Relaxed surfaces of SnPd5Au4 (Cmmm)

Miller indices refer to the conventional cell with roughly a = 4.1 Å, b = 19.3 Å, c = 4.1 Å. A slab's termination, or an adsorbate's site, needn't be the most stable one. Unless it was free, the lattice is the bulk crystal's, which may come from another functional.

A (010) slab (4 Au, 5 Pd and 1 Sn atoms), relaxed in r2SCAN:
10
Lattice="4.0953 0 0 0 4.114 0 0 0 21.9507" pbc="T T F"
Au 0 0 7.161
Au 2.048 2.057 7.179
Pd 2.048 0 9.113
Pd 0 2.057 9.114
Sn 0 0 10.975
Pd 2.048 2.057 10.975
Pd 2.048 0 12.837
Pd 0 2.057 12.837
Au 0 0 14.79
Au 2.048 2.057 14.771

A (010) slab with O added as an adsorbate (16 Au, 1 O, 20 Pd and 4 Sn atoms), relaxed in r2SCAN with the first 24 atoms held:
41
Lattice="0 8.2281 0 -8.1907 -4.114 0 0 0 21.9507" pbc="T T F"
Au -6.143 -2.057 5.929
Au -4.095 0 5.911
Au 0 0 5.911
Au -6.143 2.057 5.929
Au -2.048 2.057 5.929
Au -4.095 4.114 5.911
Au 0 4.114 5.911
Au -2.048 6.171 5.929
Pd -4.095 -2.057 7.864
Pd -6.143 0 7.863
Pd -2.048 0 7.863
Pd -4.095 2.057 7.864
Pd 0 2.057 7.864
Pd -6.143 4.114 7.863
Pd -2.048 4.114 7.863
Pd 0 6.171 7.864
Pd -6.143 -2.057 9.725
Sn -4.095 0 9.725
Sn 0 0 9.725
Pd -6.143 2.057 9.725
Pd -2.048 2.057 9.725
Sn -4.095 4.114 9.725
Sn 0 4.114 9.725
Pd -2.048 6.171 9.725
Pd 0 2.058 11.549
Pd -4.104 -2.057 11.605
Pd -6.144 -0.002 11.575
Pd -2.046 0.003 11.577
Pd -4.086 2.057 11.605
Pd -6.144 4.117 11.577
Pd -2.047 4.112 11.575
Pd 0 6.174 11.648
Au -4.094 -0.001 13.529
Au -6.114 2.054 13.531
Au -4.097 4.113 13.529
Au 0 4.18 13.542
Au -2.077 6.168 13.531
Au 0 8.16 13.549
Au -6.068 -2.052 13.553
Au -2.123 2.062 13.553
O 0 2.027 14.382

A (010) slab with O added as an adsorbate (16 Au, 1 O, 20 Pd and 4 Sn atoms), relaxed in r2SCAN with the first 24 atoms held:
41
Lattice="0 8.2281 0 -8.1907 -4.114 0 0 0 21.9507" pbc="T T F"
Au -6.143 -2.057 5.929
Au -4.095 0 5.911
Au 0 0 5.911
Au -6.143 2.057 5.929
Au -2.048 2.057 5.929
Au -4.095 4.114 5.911
Au 0 4.114 5.911
Au -2.048 6.171 5.929
Pd -4.095 -2.057 7.864
Pd -6.143 0 7.863
Pd -2.048 0 7.863
Pd -4.095 2.057 7.864
Pd 0 2.057 7.864
Pd -6.143 4.114 7.863
Pd -2.048 4.114 7.863
Pd 0 6.171 7.864
Pd -6.143 -2.057 9.725
Sn -4.095 0 9.725
Sn 0 0 9.725
Pd -6.143 2.057 9.725
Pd -2.048 2.057 9.725
Sn -4.095 4.114 9.725
Sn 0 4.114 9.725
Pd -2.048 6.171 9.725
Pd -2.05 0 11.536
Pd -6.111 0 11.603
Pd -4.087 2.075 11.576
Pd -0.009 2.072 11.579
Pd -6.177 4.114 11.61
Pd -2.046 4.114 11.65
Pd -4.087 6.153 11.576
Pd -0.009 6.156 11.579
Au -6.138 -2.055 13.529
Au -8.146 0 13.534
Au -4.152 0 13.541
Au -6.138 2.055 13.529
Au -2.054 2.117 13.545
Au -4.134 4.114 13.536
Au -2.054 6.111 13.545
Au -8.121 4.114 13.55
O -1.993 0 14.393

A (010) slab with O2H added as an adsorbate (16 Au, 1 H, 2 O, 20 Pd and 4 Sn atoms), relaxed in r2SCAN with the first 24 atoms held:
43
Lattice="0 8.2281 0 -8.1907 -4.114 0 0 0 21.9507" pbc="T T F"
Au -6.143 -2.057 5.929
Au -4.095 0 5.911
Au 0 0 5.911
Au -6.143 2.057 5.929
Au -2.048 2.057 5.929
Au -4.095 4.114 5.911
Au 0 4.114 5.911
Au -2.048 6.171 5.929
Pd -4.095 -2.057 7.864
Pd -6.143 0 7.863
Pd -2.048 0 7.863
Pd -4.095 2.057 7.864
Pd 0 2.057 7.864
Pd -6.143 4.114 7.863
Pd -2.048 4.114 7.863
Pd 0 6.171 7.864
Pd -6.143 -2.057 9.725
Sn -4.095 0 9.725
Sn 0 0 9.725
Pd -6.143 2.057 9.725
Pd -2.048 2.057 9.725
Sn -4.095 4.114 9.725
Sn 0 4.114 9.725
Pd -2.048 6.171 9.725
Pd -4.073 -2.043 11.616
Pd -6.115 -0.002 11.59
Pd -2.053 -0.013 11.603
Pd -4.091 2.027 11.593
Pd -0.003 2.056 11.564
Pd -6.125 4.114 11.563
Pd -2.062 4.122 11.581
Pd -0.016 6.161 11.575
Au -6.165 -2.088 13.507
Au -8.143 -0.035 13.522
Au -0.007 0.01 13.523
Au -6.2 2.108 13.506
Au -2.026 2.089 13.505
Au -4.114 4.096 13.526
Au -4.212 0.152 13.615
Au -1.957 6.07 13.572
O -3.132 -0.911 15.13
H -4.064 5.718 15.562
O -4.03 -1.627 15.982

A (010) slab with O2H added as an adsorbate (16 Au, 1 H, 2 O, 20 Pd and 4 Sn atoms), relaxed in r2SCAN with the first 24 atoms held:
43
Lattice="0 8.2281 0 -8.1907 -4.114 0 0 0 21.9507" pbc="T T F"
Au -6.143 -2.057 5.929
Au -4.095 0 5.911
Au 0 0 5.911
Au -6.143 2.057 5.929
Au -2.048 2.057 5.929
Au -4.095 4.114 5.911
Au 0 4.114 5.911
Au -2.048 6.171 5.929
Pd -4.095 -2.057 7.864
Pd -6.143 0 7.863
Pd -2.048 0 7.863
Pd -4.095 2.057 7.864
Pd 0 2.057 7.864
Pd -6.143 4.114 7.863
Pd -2.048 4.114 7.863
Pd 0 6.171 7.864
Pd -6.143 -2.057 9.725
Sn -4.095 0 9.725
Sn 0 0 9.725
Pd -6.143 2.057 9.725
Pd -2.048 2.057 9.725
Sn -4.095 4.114 9.725
Sn 0 4.114 9.725
Pd -2.048 6.171 9.725
Pd -8.154 -2.063 11.612
Pd -4.134 -2.047 11.593
Pd -6.141 -0.029 11.59
Pd -2.03 0 11.577
Pd -8.188 2.067 11.582
Pd -4.101 2.063 11.567
Pd -6.156 4.143 11.602
Pd -2.042 4.114 11.566
Au -4.031 0.053 13.535
Au -6.13 2.043 13.495
Au -2.04 2.084 13.503
Au -4.094 4.09 13.521
Au -0.02 4.145 13.519
Au -2.094 6.139 13.512
Au -6.052 -1.953 13.621
Au -0.083 8.147 13.554
O -6.569 -2.347 15.634
O -7.414 -3.502 15.721
H -6.778 4.027 15.938
